Relaxed crystal structures

CsAu2Ga (R-3m), relaxed in r2SCAN:
{"group": "R-3m", "cell": {"a": 4.594, "c": 19.649}, "sites": [["Cs", "3a", 0, 0, 0], ["Ga", "3b", 0, 0, 0.5], ["Au", "6c", 0, 0, 0.1856]]}

RbThAu4 (P6/mmm), relaxed in r2SCAN:
{"group": "P6/mmm", "cell": {"a": 4.779, "c": 8.466}, "sites": [["Th", "1a", 0, 0, 0], ["Rb", "1b", 0, 0, 0.5], ["Au", "4h", "1/3", "2/3", 0.1863]]}

CsZrAu4 (P6/mmm), relaxed in r2SCAN:
{"group": "P6/mmm", "cell": {"a": 4.647, "c": 8.622}, "sites": [["Zr", "1a", 0, 0, 0], ["Cs", "1b", 0, 0, 0.5], ["Au", "4h", "1/3", "2/3", 0.1688]]}

CsThAu4 (R-3m), relaxed in r2SCAN:
{"group": "R-3m", "cell": {"a": 4.796, "c": 28.788}, "sites": [["Th", "3a", 0, 0, 0], ["Cs", "3b", 0, 0, 0.5], ["Au", "6c", 0, 0, 0.3816], ["Au", "6c", 0, 0, 0.7264]]}

CsThCuAu3 (P3m1), relaxed in r2SCAN:
{"group": "P3m1", "cell": {"a": 4.697, "c": 8.87}, "sites": [["Th", "1a", 0, 0, 0], ["Cs", "1a", 0, 0, 0.4954], ["Au", "1b", "1/3", "2/3", 0.1768], ["Cu", "1c", "2/3", "1/3", 0.1633], ["Au", "1b", "1/3", "2/3", 0.8053], ["Au", "1c", "2/3", "1/3", 0.8327]]}
